Relaxed structures from a DFT study of interstitial B at the 1/2⟨110⟩ 60° dislocation in Ir (Fm-3m)

They can include metastable forms and reference structures, such as a clean host or a free molecule. Learned potentials proposed many of the starting structures, and made any amorphous part.

The defect in the dipole's cell (BIr630), relaxed in PBEsol with the first 411 atoms held:
631
Lattice="41.2196 0 -0.6772 1.2199 26.5685 0.7014 0 0 8.1259" pbc="T T T"
Ir 22.82 5.698 -0.175
Ir 38.822 7.468 -0.115
Ir 29.502 7.641 -0.119
Ir 24.94 7.872 -0.109
Ir 20.484 8.04 -0.073
Ir 35.735 9.694 -0.085
Ir 40.367 9.702 -0.11
Ir 31.114 9.81 -0.072
Ir 26.536 10.019 -0.053
Ir 37.292 11.902 -0.063
Ir 16.011 7.983 0.024
Ir 21.998 10.23 -0.01
Ir 32.693 11.983 -0.032
Ir 28.119 12.183 -0.007
Ir 23.564 12.403 0.025
Ir 29.71 14.351 0.036
Ir 17.475 10.246 0.074
Ir 19.005 12.484 0.07
Ir 25.146 14.57 0.064
Ir 15.953 14.682 0.139
Ir 20.551 14.695 0.09
Ir 26.728 16.74 0.107
Ir 22.118 16.889 0.12
Ir 12.946 10.178 0.213
Ir 14.444 12.432 0.158
Ir 11.351 14.57 0.23
Ir 23.715 19.074 0.159
Ir 11.497 7.925 0.259
Ir 9.859 12.287 0.304
Ir 23.893 25.694 0.313
Ir 8.376 9.992 0.387
Ir 5.27 12.09 0.448
Ir 6.76 14.384 0.36
Ir 3.665 16.476 0.445
Ir 2.274 7.549 0.544
Ir 6.922 7.704 0.468
Ir 3.773 9.811 0.503
Ir 2.172 14.21 0.516
Ir 3.997 3.19 0.607
Ir 0.762 5.301 0.563
Ir 5.506 5.436 0.586
Ir 0.671 11.952 0.553
Ir 7.292 1.122 0.678
Ir 8.803 3.365 0.669
Ir 10.305 5.602 0.677
Ir 12.145 1.304 0.775
Ir 17.028 1.386 0.948
Ir 13.699 3.519 0.879
Ir 21.9 1.357 1.022
Ir 18.641 3.585 1.041
Ir 23.597 3.489 1.104
Ir 15.245 5.711 1.092
Ir 25.317 5.599 1.183
Ir 20.22 5.746 1.175
Ir 41.159 7.496 1.235
Ir 27.206 7.746 1.238
Ir 18.258 8.008 1.315
Ir 22.705 7.995 1.259
Ir 33.421 9.737 1.276
Ir 38.051 9.682 1.26
Ir 28.818 9.905 1.289
Ir 24.265 10.141 1.319
Ir 34.992 11.925 1.309
Ir 39.591 11.913 1.266
Ir 30.401 12.073 1.334
Ir 41.104 14.159 1.255
Ir 19.733 10.259 1.379
Ir 25.842 12.299 1.363
Ir 21.284 12.469 1.398
Ir 27.432 14.466 1.405
Ir 22.851 14.649 1.43
Ir 5.482 23.209 1.39
Ir 6.988 25.452 1.382
Ir 13.752 7.978 1.495
Ir 15.216 10.219 1.49
Ir 16.726 12.467 1.462
Ir 13.652 14.636 1.533
Ir 18.251 14.704 1.465
Ir 24.428 16.827 1.468
Ir 15.171 16.891 1.512
Ir 19.802 16.921 1.481
Ir 12.038 19.034 1.535
Ir 16.707 19.131 1.51
Ir 21.382 19.122 1.511
Ir 8.789 21.141 1.481
Ir 13.537 21.285 1.504
Ir 18.272 21.353 1.531
Ir 10.291 23.387 1.456
Ir 15.081 23.522 1.514
Ir 11.82 25.629 1.454
Ir 12.154 12.372 1.579
Ir 9.054 14.484 1.645
Ir 10.546 16.768 1.584
Ir 7.398 18.868 1.626
Ir 23.007 21.306 1.554
Ir 19.867 23.557 1.579
Ir 16.652 25.742 1.564
Ir 21.483 25.749 1.647
Ir 9.222 7.81 1.74
Ir 10.664 10.097 1.656
Ir 7.565 12.187 1.735
Ir 5.95 16.577 1.71
Ir 6.079 9.893 1.807
Ir 4.466 14.286 1.794
Ir 3.131 5.362 1.928
Ir 4.603 7.618 1.871
Ir 1.461 9.747 1.895
Ir 2.972 12.011 1.86
Ir 4.875 1.031 1.997
Ir 6.399 3.274 1.99
Ir 7.892 5.521 1.958
Ir 9.719 1.218 2.072
Ir 11.224 3.461 2.081
Ir 14.583 1.353 2.225
Ir 19.468 1.397 2.347
Ir 16.165 3.555 2.34
Ir 12.782 5.647 2.277
Ir 21.138 3.581 2.435
Ir 17.706 5.741 2.507
Ir 22.82 5.698 2.534
Ir 38.822 7.468 2.594
Ir 29.502 7.641 2.589
Ir 24.94 7.872 2.6
Ir 20.484 8.04 2.636
Ir 35.735 9.694 2.624
Ir 40.367 9.702 2.598
Ir 31.114 9.81 2.636
Ir 37.292 11.902 2.645
Ir 16.011 7.983 2.732
Ir 26.536 10.019 2.656
Ir 21.998 10.23 2.698
Ir 32.693 11.983 2.677
Ir 28.119 12.183 2.702
Ir 23.564 12.403 2.733
Ir 29.71 14.351 2.745
Ir 17.475 10.246 2.783
Ir 19.005 12.484 2.778
Ir 25.146 14.57 2.772
Ir 15.953 14.682 2.848
Ir 20.551 14.695 2.799
Ir 26.728 16.74 2.816
Ir 17.486 16.921 2.847
Ir 22.118 16.889 2.828
Ir 6.395 21.055 2.807
Ir 11.166 21.22 2.848
Ir 7.888 23.301 2.78
Ir 12.688 23.464 2.837
Ir 9.407 25.544 2.772
Ir 12.946 10.178 2.922
Ir 14.444 12.432 2.867
Ir 11.351 14.57 2.938
Ir 12.857 16.839 2.896
Ir 9.711 18.96 2.923
Ir 14.371 19.093 2.871
Ir 19.045 19.142 2.863
Ir 23.715 19.074 2.867
Ir 15.905 21.333 2.87
Ir 20.639 21.343 2.898
Ir 17.475 23.554 2.904
Ir 14.233 25.7 2.857
Ir 11.497 7.925 2.968
Ir 9.859 12.287 3.013
Ir 8.244 16.68 2.993
Ir 22.258 23.529 2.953
Ir 23.893 25.694 3.022
Ir 19.07 25.762 2.969
Ir 8.376 9.992 3.096
Ir 6.76 14.384 3.069
Ir 5.106 18.754 3.079
Ir 6.922 7.704 3.177
Ir 3.773 9.811 3.212
Ir 5.27 12.09 3.156
Ir 2.172 14.21 3.225
Ir 3.665 16.476 3.154
Ir 3.997 3.19 3.316
Ir 0.762 5.301 3.272
Ir 5.506 5.436 3.295
Ir 2.274 7.549 3.253
Ir 0.671 11.952 3.262
Ir 7.292 1.122 3.386
Ir 8.803 3.365 3.377
Ir 10.305 5.602 3.386
Ir 12.145 1.304 3.484
Ir 13.699 3.519 3.587
Ir 17.028 1.386 3.657
Ir 21.9 1.357 3.731
Ir 18.641 3.585 3.749
Ir 23.597 3.489 3.813
Ir 15.245 5.711 3.801
Ir 25.317 5.599 3.892
Ir 20.22 5.746 3.883
Ir 41.159 7.496 3.944
Ir 27.206 7.746 3.947
Ir 18.258 8.008 4.023
Ir 22.705 7.995 3.968
Ir 33.421 9.737 3.985
Ir 38.051 9.682 3.968
Ir 28.818 9.905 3.998
Ir 24.265 10.141 4.028
Ir 34.992 11.925 4.018
Ir 39.591 11.913 3.974
Ir 30.401 12.073 4.043
Ir 41.104 14.159 3.963
Ir 19.733 10.259 4.088
Ir 25.842 12.299 4.071
Ir 21.284 12.469 4.106
Ir 27.432 14.466 4.114
Ir 22.851 14.649 4.139
Ir 5.482 23.209 4.098
Ir 6.988 25.452 4.091
Ir 13.752 7.978 4.203
Ir 15.216 10.219 4.199
Ir 16.726 12.467 4.17
Ir 13.652 14.636 4.241
Ir 18.251 14.704 4.174
Ir 24.428 16.827 4.177
Ir 15.171 16.891 4.221
Ir 19.802 16.921 4.19
Ir 12.038 19.034 4.244
Ir 16.707 19.132 4.218
Ir 21.382 19.122 4.219
Ir 8.789 21.141 4.19
Ir 13.537 21.285 4.213
Ir 18.272 21.353 4.239
Ir 10.291 23.387 4.164
Ir 15.081 23.522 4.222
Ir 11.82 25.629 4.163
Ir 12.154 12.372 4.288
Ir 10.546 16.768 4.292
Ir 7.398 18.868 4.335
Ir 23.007 21.306 4.263
Ir 19.867 23.557 4.287
Ir 16.652 25.742 4.273
Ir 9.222 7.81 4.449
Ir 10.664 10.097 4.365
Ir 7.565 12.187 4.444
Ir 9.054 14.484 4.353
Ir 5.95 16.577 4.419
Ir 21.483 25.749 4.355
Ir 6.079 9.893 4.516
Ir 4.466 14.286 4.503
Ir 3.131 5.362 4.637
Ir 4.603 7.618 4.579
Ir 1.461 9.747 4.604
Ir 2.972 12.011 4.569
Ir 4.875 1.031 4.705
Ir 6.399 3.274 4.699
Ir 7.892 5.521 4.667
Ir 9.719 1.218 4.78
Ir 11.224 3.461 4.79
Ir 14.583 1.353 4.933
Ir 16.165 3.555 5.048
Ir 12.782 5.647 4.985
Ir 19.468 1.397 5.056
Ir 21.138 3.581 5.144
Ir 17.706 5.741 5.216
Ir 22.82 5.698 5.243
Ir 38.822 7.468 5.302
Ir 29.502 7.641 5.298
Ir 24.94 7.872 5.308
Ir 20.484 8.04 5.344
Ir 35.735 9.694 5.333
Ir 40.367 9.702 5.307
Ir 31.114 9.81 5.345
Ir 16.011 7.983 5.441
Ir 26.536 10.019 5.365
Ir 21.998 10.23 5.407
Ir 37.292 11.902 5.354
Ir 32.693 11.983 5.385
Ir 28.119 12.183 5.411
Ir 23.564 12.403 5.442
Ir 17.475 10.246 5.492
Ir 19.005 12.484 5.487
Ir 29.71 14.351 5.454
Ir 25.146 14.57 5.481
Ir 20.551 14.695 5.508
Ir 26.728 16.74 5.525
Ir 22.118 16.889 5.537
Ir 6.395 21.055 5.516
Ir 7.888 23.301 5.489
Ir 12.688 23.464 5.546
Ir 9.407 25.544 5.481
Ir 12.946 10.178 5.63
Ir 14.444 12.432 5.576
Ir 11.351 14.57 5.647
Ir 15.953 14.682 5.556
Ir 12.857 16.839 5.605
Ir 17.486 16.921 5.556
Ir 9.711 18.96 5.631
Ir 14.371 19.093 5.58
Ir 19.045 19.142 5.572
Ir 23.715 19.074 5.576
Ir 11.166 21.22 5.557
Ir 15.905 21.333 5.579
Ir 20.639 21.343 5.607
Ir 17.475 23.554 5.613
Ir 14.233 25.7 5.565
Ir 11.497 7.925 5.676
Ir 9.859 12.287 5.722
Ir 8.244 16.68 5.702
Ir 22.258 23.529 5.662
Ir 23.893 25.694 5.73
Ir 19.07 25.762 5.678
Ir 8.376 9.992 5.804
Ir 6.76 14.384 5.778
Ir 5.106 18.754 5.788
Ir 6.922 7.704 5.885
Ir 3.773 9.811 5.921
Ir 5.27 12.09 5.865
Ir 2.172 14.21 5.933
Ir 3.665 16.476 5.862
Ir 3.997 3.19 6.024
Ir 0.762 5.301 5.981
Ir 5.506 5.436 6.003
Ir 2.274 7.549 5.961
Ir 0.671 11.952 5.971
Ir 7.292 1.122 6.095
Ir 8.803 3.365 6.086
Ir 10.305 5.602 6.094
Ir 12.145 1.304 6.192
Ir 13.699 3.519 6.296
Ir 17.028 1.386 6.366
Ir 21.9 1.357 6.439
Ir 23.597 3.489 6.521
Ir 18.641 3.585 6.458
Ir 15.245 5.711 6.509
Ir 25.317 5.599 6.6
Ir 20.22 5.746 6.592
Ir 41.159 7.496 6.652
Ir 27.206 7.746 6.655
Ir 18.258 8.008 6.732
Ir 22.705 7.995 6.677
Ir 33.421 9.737 6.694
Ir 38.051 9.682 6.677
Ir 28.818 9.905 6.707
Ir 24.265 10.141 6.737
Ir 34.992 11.925 6.726
Ir 39.591 11.913 6.683
Ir 41.104 14.159 6.672
Ir 19.733 10.259 6.796
Ir 30.401 12.073 6.752
Ir 25.842 12.299 6.78
Ir 21.284 12.469 6.815
Ir 27.432 14.466 6.823
Ir 22.851 14.649 6.848
Ir 5.482 23.209 6.807
Ir 6.988 25.452 6.799
Ir 13.752 7.978 6.912
Ir 15.216 10.219 6.908
Ir 16.726 12.467 6.879
Ir 18.251 14.704 6.882
Ir 24.428 16.827 6.886
Ir 15.171 16.891 6.929
Ir 19.802 16.921 6.899
Ir 16.707 19.132 6.927
Ir 21.382 19.122 6.928
Ir 8.789 21.141 6.899
Ir 13.537 21.285 6.922
Ir 18.272 21.353 6.948
Ir 10.291 23.387 6.873
Ir 15.081 23.522 6.931
Ir 11.82 25.629 6.871
Ir 12.154 12.372 6.997
Ir 13.652 14.636 6.95
Ir 10.546 16.768 7.001
Ir 7.398 18.868 7.043
Ir 12.038 19.034 6.952
Ir 23.007 21.306 6.971
Ir 19.867 23.557 6.996
Ir 16.652 25.742 6.982
Ir 10.664 10.097 7.074
Ir 9.054 14.484 7.062
Ir 5.95 16.577 7.128
Ir 21.483 25.749 7.064
Ir 9.222 7.81 7.158
Ir 6.079 9.893 7.224
Ir 7.565 12.187 7.153
Ir 4.466 14.286 7.211
Ir 3.131 5.362 7.346
Ir 4.603 7.618 7.288
Ir 1.461 9.747 7.313
Ir 2.972 12.011 7.277
Ir 4.875 1.031 7.414
Ir 6.399 3.274 7.407
Ir 7.892 5.521 7.376
Ir 9.719 1.218 7.489
Ir 11.224 3.461 7.498
Ir 14.583 1.353 7.642
Ir 12.782 5.647 7.694
Ir 19.468 1.397 7.765
Ir 16.165 3.555 7.757
Ir 21.138 3.581 7.852
Ir 17.706 5.741 7.925
Ir 6.395 21.055 8.225
Ir 7.888 23.301 8.198
Ir 9.407 25.544 8.19
Ir 12.857 16.839 8.313
Ir 17.486 16.921 8.265
Ir 9.711 18.96 8.34
Ir 14.371 19.093 8.289
Ir 19.045 19.142 8.28
Ir 11.166 21.22 8.266
Ir 15.905 21.333 8.287
Ir 20.639 21.343 8.316
Ir 12.688 23.464 8.254
Ir 17.475 23.554 8.321
Ir 14.233 25.7 8.274
Ir 8.244 16.68 8.411
Ir 22.258 23.529 8.371
Ir 19.07 25.762 8.387
Ir 5.106 18.754 8.497
Ir 34.023 0.86 -0.253
Ir 29.185 1.04 -0.287
Ir 24.334 1.263 -0.313
Ir 38.874 0.866 -0.17
Ir 35.648 3.052 -0.182
Ir 30.857 3.159 -0.219
Ir 26.027 3.376 -0.238
Ir 32.509 5.318 -0.159
Ir 27.737 5.491 -0.17
Ir 40.435 3.077 -0.125
Ir 37.248 5.253 -0.137
Ir 34.148 7.497 -0.116
Ir 38.822 14.133 -0.054
Ir 40.335 16.373 -0.077
Ir 41.804 18.613 -0.067
Ir 34.264 14.153 0.002
Ir 35.817 16.351 0.023
Ir 31.283 16.506 0.08
Ir 32.858 18.644 0.139
Ir 37.297 18.594 0.098
Ir 28.332 18.896 0.157
Ir 35.395 20.836 0.219
Ir 30.12 21.042 0.219
Ir 25.366 21.24 0.207
Ir 40.303 20.88 0.311
Ir 31.848 23.148 0.289
Ir 27.037 23.381 0.271
Ir 28.719 25.502 0.342
Ir 36.926 23.011 0.379
Ir 33.587 25.254 0.391
Ir 41.832 23.081 0.506
Ir 38.514 25.224 0.455
Ir 2.473 0.956 0.607
Ir 36.447 0.844 1.138
Ir 31.615 0.926 1.083
Ir 26.76 1.153 1.054
Ir 33.257 3.087 1.15
Ir 28.449 3.264 1.125
Ir 38.039 3.049 1.198
Ir 34.879 5.269 1.205
Ir 39.614 5.265 1.231
Ir 30.131 5.397 1.188
Ir 36.483 7.468 1.241
Ir 31.819 7.555 1.236
Ir 36.543 14.126 1.334
Ir 38.076 16.353 1.333
Ir 3.979 20.986 1.344
Ir 2.159 25.29 1.282
Ir 31.984 14.237 1.375
Ir 33.554 16.395 1.412
Ir 39.546 18.608 1.391
Ir 29.012 16.63 1.45
Ir 35.074 18.567 1.474
Ir 30.614 18.784 1.505
Ir 26.033 19 1.514
Ir 32.595 20.919 1.559
Ir 37.868 20.856 1.61
Ir 27.747 21.15 1.565
Ir 29.443 23.275 1.632
Ir 24.644 23.469 1.614
Ir 34.372 23.008 1.665
Ir 31.141 25.382 1.708
Ir 26.298 25.607 1.684
Ir 2.838 18.652 1.846
Ir 39.383 23.053 1.774
Ir 36.039 25.192 1.756
Ir 0.066 0.898 1.913
Ir 1.608 3.125 1.937
Ir 1.385 16.407 1.883
Ir 40.947 25.253 1.871
Ir 29.185 1.04 2.419
Ir 24.333 1.263 2.396
Ir 34.019 0.862 2.461
Ir 38.874 0.865 2.533
Ir 35.648 3.052 2.525
Ir 30.857 3.16 2.489
Ir 26.027 3.376 2.47
Ir 27.738 5.491 2.539
Ir 1.528 20.939 2.477
Ir 40.435 3.076 2.584
Ir 32.51 5.317 2.55
Ir 37.247 5.253 2.572
Ir 34.148 7.497 2.592
Ir 40.336 16.374 2.631
Ir 41.804 18.616 2.64
Ir 38.822 14.132 2.654
Ir 34.264 14.153 2.711
Ir 35.818 16.353 2.735
Ir 3.076 23.128 2.671
Ir 4.577 25.363 2.696
Ir 31.284 16.507 2.79
Ir 32.856 18.643 2.846
Ir 37.297 18.601 2.806
Ir 28.333 18.896 2.865
Ir 35.335 20.842 2.922
Ir 30.122 21.041 2.909
Ir 25.366 21.24 2.915
Ir 40.301 20.881 3.011
Ir 31.86 23.146 2.989
Ir 27.036 23.381 2.979
Ir 28.72 25.501 3.049
Ir 36.893 22.998 3.059
Ir 33.587 25.246 3.071
Ir 41.838 23.08 3.207
Ir 38.519 25.215 3.16
Ir 2.473 0.956 3.315
Ir 31.614 0.927 3.788
Ir 26.762 1.153 3.763
Ir 28.447 3.264 3.833
Ir 36.458 0.85 3.85
Ir 33.253 3.088 3.857
Ir 38.041 3.051 3.905
Ir 34.88 5.27 3.914
Ir 39.616 5.267 3.94
Ir 30.132 5.394 3.897
Ir 36.483 7.467 3.95
Ir 31.819 7.555 3.945
Ir 36.544 14.125 4.042
Ir 38.076 16.355 4.042
Ir 2.16 25.291 3.988
Ir 31.985 14.237 4.084
Ir 33.553 16.401 4.121
Ir 39.548 18.607 4.097
Ir 3.981 20.985 4.054
Ir 29.009 16.626 4.158
Ir 35.072 18.574 4.191
Ir 30.612 18.787 4.212
Ir 26.032 18.999 4.222
Ir 32.476 20.894 4.272
Ir 37.872 20.862 4.309
Ir 27.746 21.149 4.271
Ir 34.249 22.878 4.281
Ir 29.441 23.276 4.336
Ir 24.644 23.469 4.323
Ir 36.116 25.248 4.399
Ir 31.143 25.38 4.41
Ir 26.303 25.607 4.391
Ir 39.423 23.053 4.47
Ir 0.069 0.9 4.622
Ir 1.609 3.126 4.645
Ir 1.384 16.407 4.592
Ir 2.838 18.652 4.555
Ir 40.96 25.255 4.575
Ir 29.184 1.04 5.129
Ir 24.333 1.263 5.104
Ir 34.023 0.871 5.169
Ir 38.882 0.871 5.245
Ir 35.649 3.054 5.234
Ir 30.856 3.163 5.199
Ir 26.027 3.376 5.179
Ir 27.737 5.492 5.248
Ir 1.525 20.935 5.185
Ir 40.439 3.08 5.293
Ir 32.511 5.316 5.258
Ir 37.248 5.252 5.281
Ir 34.148 7.497 5.302
Ir 40.335 16.375 5.34
Ir 41.804 18.614 5.349
Ir 38.822 14.132 5.362
Ir 34.264 14.155 5.42
Ir 35.818 16.352 5.442
Ir 3.068 23.126 5.38
Ir 4.573 25.362 5.405
Ir 31.282 16.508 5.498
Ir 37.301 18.602 5.509
Ir 32.855 18.647 5.557
Ir 28.332 18.894 5.574
Ir 35.432 20.854 5.638
Ir 30.104 21.039 5.625
Ir 25.373 21.24 5.623
Ir 40.313 20.878 5.726
Ir 31.829 23.132 5.699
Ir 27.042 23.381 5.687
Ir 37.085 22.982 5.782
B 35.214 23.994 5.771
Ir 33.493 25.286 5.799
Ir 28.718 25.502 5.758
Ir 41.834 23.081 5.919
Ir 38.562 25.239 5.873
Ir 2.472 0.957 6.024
Ir 31.612 0.929 6.503
Ir 26.761 1.153 6.471
Ir 28.448 3.264 6.542
Ir 36.457 0.85 6.551
Ir 33.253 3.088 6.57
Ir 38.041 3.05 6.616
Ir 34.88 5.269 6.622
Ir 39.616 5.268 6.649
Ir 30.132 5.393 6.606
Ir 36.483 7.467 6.658
Ir 31.819 7.555 6.653
Ir 38.075 16.355 6.75
Ir 2.155 25.291 6.698
Ir 36.544 14.124 6.751
Ir 31.985 14.238 6.792
Ir 33.553 16.401 6.83
Ir 39.547 18.607 6.807
Ir 3.979 20.985 6.763
Ir 29.009 16.625 6.867
Ir 35.073 18.581 6.89
Ir 30.612 18.787 6.926
Ir 26.032 19 6.931
Ir 37.887 20.849 7.038
Ir 32.468 20.889 6.972
Ir 27.744 21.149 6.983
Ir 24.645 23.469 7.031
Ir 29.44 23.276 7.053
Ir 31.138 25.381 7.131
Ir 26.303 25.607 7.101
Ir 34.232 22.872 7.168
Ir 39.405 23.055 7.203
Ir 36.111 25.244 7.242
Ir 0.066 0.899 7.331
Ir 1.384 16.407 7.3
Ir 2.838 18.652 7.264
Ir 40.954 25.254 7.293
Ir 1.608 3.125 7.354
Ir 1.517 20.935 7.892
Ir 3.063 23.126 8.089
Ir 4.572 25.362 8.113

The defect in the perfect supercell (BIr243), relaxed in PBEsol with the first 33 atoms held:
244
Lattice="21.1117 0 1.3543 11.7287 19.9043 1.3543 0 0 8.1259" pbc="T T T"
Ir 5.473 4.423 1.354
Ir 11.729 6.635 1.354
Ir 6.255 2.212 2.709
Ir 3.128 4.423 2.709
Ir 7.819 4.423 2.709
Ir 23.457 6.635 2.709
Ir 15.638 8.846 2.709
Ir 20.33 8.846 2.709
Ir 17.202 11.058 2.709
Ir 5.473 4.423 4.063
Ir 11.729 6.635 4.063
Ir 21.112 6.635 4.063
Ir 17.984 8.846 4.063
Ir 6.255 2.212 5.417
Ir 3.128 4.423 5.417
Ir 7.819 4.423 5.417
Ir 23.457 6.635 5.417
Ir 15.638 8.846 5.417
Ir 20.33 8.846 5.417
Ir 17.202 11.058 5.417
Ir 5.473 4.423 6.772
Ir 11.729 6.635 6.772
Ir 21.112 6.635 6.772
Ir 17.984 8.846 6.772
Ir 6.255 2.212 8.126
Ir 3.128 4.423 8.126
Ir 7.819 4.423 8.126
Ir 23.457 6.635 8.126
Ir 15.638 8.846 8.126
Ir 20.33 8.846 8.126
Ir 17.202 11.058 8.126
Ir 21.112 6.635 9.48
Ir 17.984 8.846 9.48
Ir 0.009 0.009 0.001
Ir 2.349 0.002 1.354
Ir 7.036 0.001 1.355
Ir 11.721 0.005 1.355
Ir 16.42 0.036 1.355
Ir 3.911 2.212 1.355
Ir 8.599 2.213 1.355
Ir 13.288 2.221 1.355
Ir 17.989 2.224 1.354
Ir 10.163 4.424 1.354
Ir 14.855 4.428 1.355
Ir 7.038 6.632 1.354
Ir 16.42 6.637 1.355
Ir 8.602 8.841 1.354
Ir 13.294 8.846 1.354
Ir 10.169 11.048 1.354
Ir 14.858 11.056 1.354
Ir 11.736 13.264 1.354
Ir 13.302 15.48 1.354
Ir 0.008 0.006 2.711
Ir 4.693 0.001 2.709
Ir 9.38 0.002 2.709
Ir 14.068 0.02 2.719
Ir 18.781 0.021 2.706
Ir 1.567 2.214 2.709
Ir 10.944 2.214 2.709
Ir 15.636 2.226 2.712
Ir 20.335 2.219 2.711
Ir 12.508 4.427 2.709
Ir 17.202 4.428 2.709
Ir 21.897 4.427 2.709
Ir 4.692 6.633 2.708
Ir 9.384 6.632 2.708
Ir 14.074 6.638 2.708
Ir 18.766 6.636 2.709
Ir 6.255 8.841 2.709
Ir 10.949 8.842 2.709
Ir 25.019 8.841 2.709
Ir 7.821 11.044 2.712
Ir 26.58 11.045 2.709
Ir 12.513 11.055 2.708
Ir 21.89 11.054 2.709
Ir 9.389 13.25 2.717
Ir 28.149 13.233 2.708
Ir 14.078 13.267 2.708
Ir 18.765 13.268 2.708
Ir 23.448 13.261 2.708
Ir 29.823 15.402 2.707
Ir 10.967 15.482 2.717
Ir 15.642 15.48 2.708
Ir 20.325 15.481 2.708
Ir 24.989 15.47 2.709
B 28.149 16.587 2.709
Ir 12.523 17.695 2.712
Ir 17.203 17.693 2.708
Ir 21.884 17.694 2.709
Ir 31.308 17.703 2.708
Ir 26.474 17.771 2.71
Ir 2.351 0.001 4.063
Ir 7.036 0.001 4.063
Ir 11.721 0.005 4.066
Ir 16.413 0.023 4.066
Ir 3.911 2.212 4.063
Ir 8.6 2.212 4.063
Ir 13.287 2.222 4.064
Ir 17.987 2.222 4.065
Ir 10.164 4.423 4.063
Ir 14.853 4.432 4.062
Ir 19.55 4.428 4.063
Ir 7.037 6.632 4.063
Ir 16.42 6.637 4.063
Ir 8.604 8.837 4.062
Ir 13.293 8.847 4.063
Ir 22.673 8.842 4.063
Ir 10.17 11.048 4.063
Ir 14.858 11.057 4.063
Ir 19.547 11.057 4.063
Ir 24.234 11.05 4.064
Ir 25.789 13.248 4.06
Ir 11.736 13.264 4.065
Ir 16.421 13.269 4.063
Ir 21.107 13.268 4.063
Ir 27.309 15.4 4.149
Ir 13.303 15.479 4.063
Ir 17.984 15.48 4.062
Ir 22.662 15.479 4.066
Ir 14.865 17.692 4.063
Ir 19.544 17.693 4.063
Ir 24.219 17.692 4.073
Ir 28.986 17.774 4.149
Ir 0.009 0.006 5.416
Ir 4.693 0.001 5.417
Ir 9.378 0.001 5.418
Ir 14.067 0.015 5.418
Ir 18.773 0.009 5.418
Ir 1.567 2.215 5.418
Ir 10.944 2.216 5.417
Ir 15.638 2.224 5.418
Ir 20.333 2.216 5.418
Ir 12.507 4.432 5.417
Ir 17.201 4.429 5.417
Ir 21.895 4.424 5.418
Ir 4.691 6.633 5.417
Ir 9.384 6.631 5.417
Ir 14.074 6.638 5.417
Ir 18.766 6.637 5.417
Ir 6.256 8.841 5.417
Ir 10.95 8.838 5.417
Ir 25.02 8.842 5.417
Ir 7.819 11.046 5.417
Ir 26.582 11.047 5.419
Ir 12.513 11.054 5.417
Ir 21.89 11.055 5.417
Ir 28.154 13.246 5.42
Ir 9.39 13.254 5.416
Ir 14.079 13.268 5.417
Ir 18.764 13.269 5.417
Ir 23.448 13.263 5.418
Ir 10.963 15.479 5.417
Ir 15.646 15.481 5.417
Ir 20.322 15.481 5.417
Ir 24.998 15.48 5.421
Ir 29.728 15.47 5.431
Ir 12.521 17.696 5.417
Ir 17.203 17.693 5.417
Ir 21.883 17.695 5.418
Ir 26.568 17.704 5.433
Ir 31.299 17.694 5.42
Ir 2.349 0.002 6.772
Ir 7.036 0.001 6.772
Ir 11.721 0.005 6.77
Ir 16.415 0.024 6.768
Ir 3.911 2.212 6.772
Ir 8.599 2.212 6.772
Ir 13.287 2.221 6.771
Ir 17.987 2.222 6.77
Ir 10.164 4.423 6.772
Ir 14.853 4.432 6.773
Ir 19.549 4.427 6.772
Ir 7.037 6.632 6.771
Ir 16.42 6.637 6.771
Ir 8.604 8.837 6.772
Ir 13.294 8.847 6.772
Ir 22.675 8.845 6.771
Ir 10.17 11.048 6.771
Ir 14.858 11.057 6.771
Ir 19.546 11.057 6.772
Ir 24.236 11.053 6.771
Ir 11.736 13.264 6.769
Ir 16.421 13.269 6.771
Ir 21.106 13.269 6.772
Ir 25.796 13.26 6.771
Ir 13.302 15.479 6.771
Ir 17.983 15.48 6.772
Ir 22.665 15.477 6.772
Ir 27.369 15.484 6.771
Ir 14.864 17.693 6.771
Ir 19.54 17.693 6.772
Ir 24.223 17.694 6.772
Ir 28.928 17.69 6.771
Ir 4.692 0.001 8.126
Ir 9.379 0.002 8.127
Ir 14.068 0.019 8.117
Ir 18.78 0.022 8.129
Ir 1.567 2.215 8.126
Ir 10.944 2.214 8.126
Ir 15.636 2.225 8.123
Ir 20.335 2.219 8.125
Ir 12.509 4.427 8.126
Ir 17.202 4.428 8.126
Ir 21.896 4.428 8.126
Ir 4.691 6.633 8.126
Ir 9.384 6.632 8.127
Ir 14.074 6.638 8.127
Ir 18.766 6.636 8.126
Ir 6.255 8.841 8.126
Ir 10.949 8.843 8.126
Ir 25.019 8.842 8.126
Ir 7.822 11.044 8.122
Ir 26.582 11.047 8.124
Ir 12.513 11.055 8.126
Ir 21.89 11.055 8.126
Ir 9.389 13.249 8.115
Ir 28.156 13.246 8.122
Ir 14.077 13.267 8.126
Ir 18.764 13.268 8.126
Ir 23.449 13.263 8.124
Ir 10.967 15.481 8.116
Ir 15.641 15.48 8.126
Ir 20.32 15.481 8.126
Ir 24.999 15.48 8.123
Ir 29.729 15.469 8.11
Ir 12.524 17.694 8.122
Ir 17.202 17.693 8.127
Ir 21.883 17.695 8.126
Ir 26.569 17.704 8.111
Ir 31.3 17.694 8.122
Ir 27.312 15.4 9.394
Ir 28.988 17.774 9.394
Ir 19.55 4.428 9.48
Ir 22.673 8.842 9.48
Ir 19.546 11.057 9.48
Ir 24.234 11.051 9.478
Ir 25.788 13.248 9.483
Ir 16.421 13.269 9.48
Ir 21.108 13.268 9.48
Ir 17.983 15.481 9.481
Ir 22.663 15.479 9.477
Ir 14.86 17.693 9.48
Ir 19.544 17.693 9.48
Ir 24.218 17.692 9.471
